Relaxed structures from a DFT study of Mn on Hf's site in HfZrO4 (Pc)

They can include metastable forms and reference structures, such as a clean host or a free molecule. Learned potentials proposed many of the starting structures, and made any amorphous part.

A periodic cell (Hf23MnO96Zr24, charge -2, net moment 5 μB), relaxed in DD-r2SCAN (20.5% exact exchange):
144
Lattice="-5.2573 -10.0683 5.0593 -5.2122 5.0342 -10.1186 5.2723 -5.0342 -10.1186" pbc="T T T"
Zr -0.12 -1.215 -17.658
O -1.44 -4.946 -16.505
O -1.36 0.243 -16.431
O -0.715 -2.122 -15.927
Hf -2.401 -6.192 -15.173
Hf -2.38 -1.182 -15.186
Mn 0.206 -3.804 -15.121
O -3.819 -5.236 -13.921
O -1.233 -4.863 -13.906
O -3.799 -0.184 -13.923
O -1.173 0.196 -13.92
O -4.524 -7.906 -13.356
O -1.89 -7.214 -13.363
O -4.515 -2.88 -13.364
O -1.909 -2.141 -13.344
O 0.742 -2.871 -13.177
Zr -0.121 -6.17 -12.685
Zr -2.723 -3.872 -12.673
Zr -2.741 1.17 -12.657
Zr -2.741 -8.89 -12.641
Zr -5.357 -6.206 -12.639
Zr 2.47 -3.867 -12.649
Zr -0.124 -1.192 -12.633
O -3.997 -10.227 -11.376
O -1.371 -9.883 -11.374
O -3.974 -5.214 -11.376
O 1.252 -5.234 -11.352
O -1.355 -4.832 -11.37
O 3.879 -4.846 -11.374
O -3.984 -0.19 -11.391
O -1.373 0.198 -11.368
O -3.306 -7.877 -10.816
O -5.913 -7.191 -10.806
O -0.685 -7.209 -10.821
O -3.294 -2.855 -10.811
O -5.917 -2.178 -10.837
O -0.676 -2.156 -10.777
O -3.304 2.183 -10.848
O 1.971 -2.887 -10.742
Hf -2.432 -11.256 -10.122
Hf -5.046 -8.896 -10.117
Hf 0.198 -8.891 -10.118
Hf -2.408 -6.198 -10.118
Hf 2.824 -6.202 -10.116
Hf 0.207 -3.859 -10.115
Hf -5.026 -3.849 -10.107
Hf -2.423 -1.163 -10.107
Hf -5.038 1.169 -10.132
O -3.808 -10.259 -8.858
O -3.799 -5.22 -8.854
O 1.435 -5.226 -8.85
O -6.415 -4.851 -8.856
O 4.059 -4.854 -8.851
O -1.18 -4.843 -8.854
O -3.816 -0.173 -8.882
O -6.42 0.193 -8.88
O -1.181 0.181 -8.852
O -1.181 -9.87 -8.849
O -4.526 2.178 -8.352
O -1.908 -12.233 -8.308
O -4.534 -7.912 -8.294
O 0.696 -7.909 -8.304
O -7.152 -7.193 -8.304
O -1.919 -7.19 -8.297
O 3.318 -7.202 -8.319
O -4.532 -2.871 -8.287
O 0.699 -2.879 -8.279
O -7.145 -2.18 -8.333
O -1.921 -2.152 -8.285
Zr -0.145 -11.249 -7.587
Zr -2.76 -8.896 -7.586
Zr 2.491 -8.902 -7.575
Zr -5.379 -6.214 -7.583
Zr -0.134 -6.212 -7.587
Zr 2.483 -3.856 -7.589
Zr -7.993 -3.845 -7.577
Zr -2.764 -3.846 -7.572
Zr -0.142 -1.173 -7.576
Zr -5.37 -1.139 -7.547
Zr -2.794 1.179 -7.546
O -3.918 -0.276 -6.355
O -4.001 -10.262 -6.307
O 1.196 -10.249 -6.313
O -1.398 -9.883 -6.312
O -9.251 -5.228 -6.315
O -4.006 -5.232 -6.313
O 1.24 -5.22 -6.319
O -6.629 -4.859 -6.312
O -1.38 -4.85 -6.319
O -1.347 0.213 -6.31
O -0.697 -12.246 -5.754
O -3.321 -7.894 -5.76
O 1.906 -7.895 -5.759
O -5.936 -7.218 -5.766
O -0.706 -7.214 -5.768
O -8.569 -2.857 -5.771
O 1.923 -2.848 -5.759
O -5.94 -2.204 -5.757
O -0.702 -2.173 -5.766
O -3.289 2.23 -5.833
O -3.299 -2.895 -5.725
Hf 0.187 -13.943 -5.051
Hf -5.063 -8.906 -5.051
Hf 0.176 -8.9 -5.059
Hf -2.437 -6.203 -5.061
Hf 0.186 -3.858 -5.062
Hf -2.461 -1.141 -5.064
Hf -2.434 -11.246 -5.046
Hf -7.679 -6.214 -5.047
Hf -5.054 -3.866 -5.043
O -3.82 -10.259 -3.792
O -1.207 -9.878 -3.793
O -9.043 -5.206 -3.802
O -3.815 -5.236 -3.792
O -6.432 -4.857 -3.794
O -1.198 -4.85 -3.809
O -1.194 0.185 -3.803
O -3.795 -0.242 -3.746
O -7.149 -7.206 -3.256
O -1.921 -7.198 -3.252
O 0.7 -2.87 -3.254
O -1.926 -12.214 -3.216
O -4.54 -7.914 -3.241
O -4.556 -2.887 -3.228
O -1.914 -2.173 -3.237
Zr -2.769 -8.891 -2.524
Zr -5.394 -6.219 -2.519
Zr -0.144 -6.212 -2.54
Zr -2.778 -3.847 -2.528
Zr -0.158 -1.177 -2.529
O -4.003 -10.258 -1.254
O -1.387 -9.87 -1.253
O -4.017 -5.22 -1.253
O -1.393 -4.851 -1.273
O -3.327 -7.888 -0.712
O -5.926 -7.195 -0.688
O -3.33 -2.862 -0.698
O -0.719 -2.181 -0.719
Hf -2.442 -11.232 0.004
Hf -5.067 -8.898 0.003
Hf -2.44 -6.201 0.004
O -3.825 -10.249 1.262
O -3.831 -5.228 1.264
O -4.562 -7.91 1.82

A periodic cell (Hf23MnO96Zr24, net moment 3 μB), relaxed in r2SCAN:
144
Lattice="-5.2808 -10.1022 5.078 -5.2348 5.0511 -10.1561 5.2962 -5.0511 -10.1561" pbc="T T T"
Zr -0.095 -1.185 -17.778
O -1.451 -4.877 -16.479
O -1.368 0.198 -16.491
O -0.686 -2.201 -15.972
Hf 0.208 -3.887 -15.253
Hf -2.436 -6.227 -15.227
Hf -2.405 -1.181 -15.246
O -3.791 -5.231 -13.957
O -1.139 -4.88 -13.964
O -3.79 -0.194 -13.979
O -1.152 0.173 -13.963
O -4.533 -7.919 -13.422
O -1.899 -7.223 -13.415
O -4.531 -2.887 -13.41
O 0.741 -2.937 -13.402
O -1.889 -2.181 -13.427
Zr 2.52 -3.924 -12.752
Zr -2.748 -8.913 -12.684
Zr -5.386 -6.229 -12.685
Zr -0.104 -6.245 -12.706
Zr -2.741 -3.87 -12.684
Zr -0.101 -1.208 -12.691
Zr -2.731 1.177 -12.694
O 1.269 -5.248 -11.458
O -4.017 -10.276 -11.411
O -1.374 -9.921 -11.411
O -4.008 -5.237 -11.396
O -1.365 -4.863 -11.409
O 3.903 -4.867 -11.438
O -3.996 -0.189 -11.431
O -1.363 0.189 -11.404
O -3.32 -7.905 -10.856
O -5.959 -7.249 -10.87
O -0.687 -7.239 -10.866
O -3.315 -2.854 -10.864
O 1.946 -2.874 -10.873
O -5.95 -2.199 -10.852
O -0.681 -2.194 -10.872
O -3.317 2.204 -10.896
Hf -2.43 -11.279 -10.158
Hf 0.198 -8.928 -10.153
Hf 2.845 -6.227 -10.165
Hf 0.213 -3.876 -10.165
Hf -2.421 -1.168 -10.158
Hf -5.045 1.167 -10.158
Hf -5.063 -8.925 -10.149
Hf -2.425 -6.216 -10.144
Hf -5.048 -3.875 -10.131
O -3.81 -10.307 -8.881
O -1.181 -9.923 -8.882
O -3.793 -5.226 -8.858
O 1.451 -5.235 -8.913
O -6.427 -4.869 -8.879
O -1.179 -4.85 -8.878
O 4.089 -4.865 -8.901
O -3.803 -0.188 -8.927
O -6.449 0.201 -8.888
O -1.174 0.202 -8.859
O -1.907 -12.313 -8.366
O -1.906 -2.164 -8.352
O -4.54 2.209 -8.401
O -4.551 -7.928 -8.336
O 0.702 -7.931 -8.342
O -7.163 -7.222 -8.34
O -1.916 -7.217 -8.336
O 3.34 -7.212 -8.347
O -4.539 -2.877 -8.311
O 0.693 -2.881 -8.316
O -7.207 -2.176 -8.342
Zr -0.141 -11.297 -7.607
Zr -2.771 -8.918 -7.613
Zr 2.488 -8.915 -7.615
Zr -5.38 -6.216 -7.585
Zr -0.136 -6.231 -7.619
Zr -8.02 -3.875 -7.608
Zr 2.491 -3.866 -7.619
Zr -2.746 -3.819 -7.582
Zr -5.41 -1.164 -7.612
Zr -0.171 -1.173 -7.58
Zr -2.791 1.153 -7.569
O -4.21 -0.002 -6.482
O -4.026 -10.287 -6.33
O 1.2 -10.285 -6.327
O -1.413 -9.918 -6.33
O -9.286 -5.24 -6.323
O 1.247 -5.243 -6.346
O -4.009 -5.136 -6.303
O -6.656 -4.863 -6.328
O -1.379 -4.837 -6.316
O -1.507 0.076 -6.282
O -0.709 -12.291 -5.782
O -3.35 -7.88 -5.803
O 1.911 -7.903 -5.789
O -5.956 -7.234 -5.778
O -0.711 -7.235 -5.789
O -8.611 -2.853 -5.803
O 1.901 -2.847 -5.79
O -5.97 -2.179 -5.781
O -3.356 2.231 -5.791
O -3.249 -2.672 -5.693
O -0.716 -2.156 -5.661
Hf 0.189 -13.972 -5.077
Hf -2.456 -11.291 -5.075
Hf -5.074 -8.931 -5.068
Hf 0.177 -8.925 -5.074
Hf -7.7 -6.229 -5.06
Hf -2.437 -6.219 -5.067
Hf 0.203 -3.906 -5.057
Hf -5.05 -3.809 -5.039
Mn -2.215 -1.289 -4.876
O -3.716 -0.267 -3.949
O -3.834 -10.297 -3.802
O -1.197 -9.917 -3.804
O -9.082 -5.216 -3.809
O -3.814 -5.247 -3.793
O -1.187 -4.874 -3.793
O -6.441 -4.845 -3.816
O -1.179 0.077 -3.84
O -1.938 -12.272 -3.255
O -4.556 -7.933 -3.264
O -7.202 -7.213 -3.255
O -1.93 -7.23 -3.261
O -1.937 -2.188 -3.279
O -4.568 -2.914 -3.205
O 0.709 -2.906 -3.249
Zr -2.787 -8.925 -2.529
Zr -5.426 -6.242 -2.547
Zr -0.142 -6.25 -2.523
Zr -2.786 -3.907 -2.511
Zr -0.095 -1.204 -2.513
O -4.07 -10.279 -1.249
O -1.414 -9.917 -1.245
O -4.044 -5.25 -1.248
O -1.406 -4.883 -1.248
O -3.361 -7.918 -0.701
O -6 -7.282 -0.74
O -3.349 -2.87 -0.699
O -0.735 -2.213 -0.744
Hf -2.45 -11.282 0.01
Hf -5.109 -8.939 0.005
Hf -2.466 -6.237 0.012
O -3.823 -10.303 1.277
O -3.852 -5.25 1.275
O -4.613 -7.97 1.818

A periodic cell (Hf23MnO96Zr24, charge -1, net moment 4 μB), relaxed in r2SCAN:
144
Lattice="-5.2808 -10.1022 5.078 -5.2348 5.0511 -10.1561 5.2962 -5.0511 -10.1561" pbc="T T T"
Zr -0.105 -1.184 -17.764
O -1.367 -4.844 -16.474
O -1.365 0.177 -16.485
O -0.669 -2.186 -15.916
Hf -2.413 -6.224 -15.225
Hf 0.216 -3.875 -15.214
Hf -2.42 -1.183 -15.216
O -3.806 -5.222 -14.002
O -1.172 -4.859 -13.95
O -3.791 -0.183 -13.95
O -1.167 0.201 -13.956
O -4.539 -7.935 -13.406
O -1.914 -7.205 -13.391
O -4.534 -2.889 -13.427
O 0.725 -2.886 -13.402
O -1.922 -2.168 -13.379
Zr -2.76 -8.912 -12.692
Zr -5.384 -6.195 -12.663
Zr -0.117 -6.238 -12.687
Zr -2.791 -3.907 -12.658
Zr 2.516 -3.865 -12.682
Zr -0.135 -1.185 -12.683
Zr -2.74 1.206 -12.689
O -3.912 -5.353 -11.479
O -4.009 -10.299 -11.415
O -1.369 -9.916 -11.432
O 1.271 -5.249 -11.404
O 3.897 -4.863 -11.406
O -1.343 -4.841 -11.402
O -4 -0.193 -11.401
O -1.386 0.19 -11.407
O -5.95 -7.264 -10.859
O -0.686 -7.233 -10.857
O 1.931 -2.853 -10.875
O -3.32 2.195 -10.859
O -3.292 -7.956 -10.826
O -3.382 -2.902 -10.784
O -5.922 -2.266 -10.783
O -0.714 -2.194 -10.848
Hf -2.433 -11.265 -10.163
Hf -5.056 -8.927 -10.151
Hf 0.207 -8.931 -10.172
Hf -2.448 -6.203 -10.177
Hf 2.843 -6.227 -10.151
Hf 0.206 -3.883 -10.151
Hf -2.439 -1.181 -10.144
Hf -5.06 1.166 -10.146
Mn -4.967 -3.736 -9.982
O -6.42 -4.767 -8.989
O -3.819 -10.294 -8.883
O -1.19 -9.901 -8.907
O 1.455 -5.239 -8.884
O -3.844 -5.149 -8.943
O -1.186 -4.859 -8.884
O 4.094 -4.875 -8.888
O -3.819 -0.191 -8.877
O -6.456 0.21 -8.885
O -1.191 0.193 -8.891
O -1.922 -12.271 -8.352
O -4.554 -7.906 -8.34
O 0.7 -7.94 -8.34
O -7.179 -7.168 -8.331
O -1.95 -7.185 -8.312
O 3.34 -7.215 -8.326
O 0.705 -2.89 -8.33
O -1.922 -2.154 -8.322
O -7.204 -2.123 -8.278
O -4.56 2.159 -8.325
O -4.535 -2.86 -8.094
Zr -5.396 -6.162 -7.688
Zr -0.139 -11.278 -7.633
Zr -2.778 -8.904 -7.618
Zr 2.493 -8.926 -7.627
Zr -0.139 -6.231 -7.614
Zr -8.022 -3.86 -7.642
Zr -2.76 -3.856 -7.598
Zr 2.507 -3.861 -7.609
Zr -5.405 -1.158 -7.578
Zr -0.136 -1.181 -7.615
Zr -2.766 1.189 -7.608
O 1.241 -10.293 -6.357
O -1.392 -9.916 -6.363
O -4.003 -5.261 -6.352
O -6.635 -4.842 -6.377
O -4.038 -10.282 -6.336
O -9.276 -5.231 -6.337
O 1.239 -5.244 -6.324
O -1.378 -4.859 -6.319
O -4.017 -0.187 -6.311
O -1.405 0.19 -6.33
O -0.703 -12.297 -5.812
O -3.323 -7.926 -5.762
O 1.93 -7.907 -5.798
O -5.965 -7.227 -5.808
O -0.703 -7.243 -5.788
O -8.589 -2.863 -5.778
O 1.928 -2.856 -5.793
O -0.696 -2.188 -5.773
O -3.34 2.196 -5.781
O -3.286 -2.897 -5.692
O -5.95 -2.158 -5.713
Hf 0.197 -13.966 -5.066
Hf -2.439 -11.272 -5.083
Hf -5.087 -8.909 -5.083
Hf 0.192 -8.935 -5.098
Hf -7.692 -6.213 -5.097
Hf -2.433 -6.23 -5.071
Hf -5.055 -3.871 -5.09
Hf 0.193 -3.883 -5.068
Hf -2.434 -1.178 -5.057
O -1.196 -9.908 -3.854
O -3.835 -10.305 -3.813
O -9.09 -5.246 -3.813
O -3.825 -5.245 -3.819
O -6.458 -4.855 -3.837
O -1.181 -4.874 -3.789
O -3.826 -0.189 -3.795
O -1.192 0.187 -3.803
O -1.931 -12.3 -3.306
O -4.586 -7.936 -3.262
O -7.208 -7.213 -3.27
O 0.708 -2.878 -3.252
O -1.933 -7.217 -3.235
O -4.569 -2.903 -3.229
O -1.928 -2.164 -3.227
Zr -2.781 -8.938 -2.541
Zr -0.137 -6.276 -2.498
Zr -5.413 -6.228 -2.55
Zr -2.772 -3.885 -2.532
Zr -0.139 -1.178 -2.528
O -1.515 -10.043 -1.376
O -4.088 -10.278 -1.255
O -4.034 -5.247 -1.268
O -1.398 -4.912 -1.241
O -3.353 -7.924 -0.699
O -5.991 -7.238 -0.718
O -3.337 -2.874 -0.696
O -0.713 -2.2 -0.702
Hf -2.456 -11.254 -0.025
Hf -5.104 -8.922 -0.003
Hf -2.438 -6.266 0.021
O -3.852 -5.246 1.248
O -3.84 -10.288 1.262
O -4.583 -7.932 1.814

A periodic cell (Hf23MnO96Zr24, charge -2, net moment 5 μB), relaxed in r2SCAN:
144
Lattice="-5.2808 -10.1022 5.078 -5.2348 5.0511 -10.1561 5.2962 -5.0511 -10.1561" pbc="T T T"
Zr -0.119 -1.221 -17.725
O -1.449 -4.962 -16.563
O -1.368 0.242 -16.487
O -0.715 -2.138 -15.982
Hf -2.411 -6.213 -15.232
Mn 0.213 -3.81 -15.176
Hf -2.387 -1.188 -15.244
O -3.829 -5.255 -13.972
O -1.227 -4.872 -13.964
O -3.81 -0.187 -13.974
O -1.173 0.199 -13.971
O -4.546 -7.934 -13.407
O -1.902 -7.233 -13.412
O -4.538 -2.892 -13.415
O -1.919 -2.146 -13.395
O 0.742 -2.883 -13.233
Zr -2.751 -8.92 -12.69
Zr -5.378 -6.227 -12.688
Zr -0.12 -6.189 -12.736
Zr -2.733 -3.885 -12.723
Zr 2.484 -3.88 -12.699
Zr -0.123 -1.195 -12.682
Zr -2.752 1.173 -12.707
O -4.017 -10.262 -11.415
O -1.38 -9.916 -11.412
O 1.255 -5.252 -11.393
O -3.995 -5.232 -11.414
O 3.893 -4.862 -11.412
O -1.363 -4.848 -11.411
O -4.004 -0.192 -11.429
O -1.381 0.199 -11.406
O -3.321 -7.9 -10.854
O -0.688 -7.236 -10.859
O -5.944 -2.188 -10.875
O -3.319 2.193 -10.886
O -5.939 -7.219 -10.844
O -3.308 -2.861 -10.849
O 1.977 -2.892 -10.783
O -0.68 -2.168 -10.815
Hf -2.442 -11.294 -10.162
Hf -5.067 -8.926 -10.156
Hf 0.2 -8.92 -10.158
Hf -2.417 -6.219 -10.159
Hf 2.839 -6.223 -10.156
Hf 0.21 -3.872 -10.155
Hf -5.058 1.172 -10.172
Hf -5.047 -3.861 -10.146
Hf -2.432 -1.168 -10.146
O -3.82 -10.297 -8.89
O -1.181 -9.901 -8.881
O -3.81 -5.24 -8.886
O 1.446 -5.246 -8.883
O -6.438 -4.865 -8.888
O -1.181 -4.857 -8.888
O 4.083 -4.868 -8.883
O -3.828 -0.176 -8.913
O -6.443 0.197 -8.912
O -1.181 0.184 -8.884
O 3.33 -7.224 -8.35
O -7.18 -2.186 -8.365
O -4.55 2.183 -8.384
O -1.92 -12.272 -8.341
O -4.558 -7.941 -8.325
O 0.696 -7.938 -8.336
O -7.187 -7.216 -8.336
O -1.931 -7.212 -8.329
O -4.556 -2.881 -8.318
O 0.699 -2.891 -8.311
O -1.933 -2.157 -8.316
Zr -0.144 -11.287 -7.617
Zr -2.771 -8.926 -7.617
Zr 2.503 -8.932 -7.606
Zr -5.402 -6.234 -7.613
Zr -0.133 -6.233 -7.618
Zr -8.027 -3.858 -7.607
Zr -2.775 -3.858 -7.603
Zr 2.496 -3.87 -7.62
Zr -0.14 -1.177 -7.606
Zr -5.391 -1.141 -7.576
Zr -2.806 1.183 -7.576
O -3.94 -0.276 -6.372
O -4.022 -10.297 -6.326
O 1.198 -10.284 -6.333
O -1.407 -9.916 -6.331
O -4.026 -5.25 -6.333
O -9.295 -5.246 -6.334
O 1.243 -5.239 -6.339
O -6.662 -4.875 -6.332
O -1.389 -4.866 -6.34
O -1.356 0.214 -6.33
O -3.309 2.238 -5.851
O -0.7 -12.291 -5.774
O -3.336 -7.917 -5.779
O 1.915 -7.92 -5.778
O -5.962 -7.245 -5.785
O -0.709 -7.24 -5.788
O -8.607 -2.863 -5.79
O 1.932 -2.854 -5.778
O -5.967 -2.214 -5.775
O -0.706 -2.184 -5.785
O -3.314 -2.901 -5.744
Hf 0.189 -13.991 -5.072
Hf -2.443 -11.284 -5.067
Hf -5.084 -8.936 -5.072
Hf 0.178 -8.93 -5.08
Hf -7.712 -6.235 -5.068
Hf -2.447 -6.224 -5.082
Hf -5.075 -3.878 -5.064
Hf 0.188 -3.871 -5.084
Hf -2.47 -1.145 -5.086
O -3.831 -10.296 -3.805
O -1.206 -9.909 -3.807
O -3.827 -5.256 -3.805
O -9.078 -5.226 -3.815
O -6.455 -4.869 -3.807
O -1.198 -4.864 -3.823
O -3.807 -0.243 -3.761
O -1.195 0.188 -3.817
O -4.564 -7.943 -3.254
O -7.185 -7.228 -3.267
O -1.933 -7.221 -3.265
O 0.699 -2.882 -3.266
O -1.937 -12.254 -3.23
O -4.58 -2.898 -3.24
O -1.927 -2.178 -3.249
Zr -0.144 -6.233 -2.552
Zr -2.78 -8.921 -2.536
Zr -5.417 -6.24 -2.531
Zr -2.789 -3.86 -2.539
Zr -0.158 -1.181 -2.541
O -4.024 -10.293 -1.255
O -1.396 -9.902 -1.254
O -4.039 -5.238 -1.254
O -1.403 -4.867 -1.274
O -3.343 -7.911 -0.713
O -5.955 -7.224 -0.689
O -3.346 -2.869 -0.697
O -0.723 -2.192 -0.72
Hf -2.452 -11.27 0.002
Hf -5.088 -8.928 0.001
Hf -2.449 -6.222 0.002
O -3.837 -10.286 1.268
O -3.843 -5.249 1.269
O -4.586 -7.939 1.826
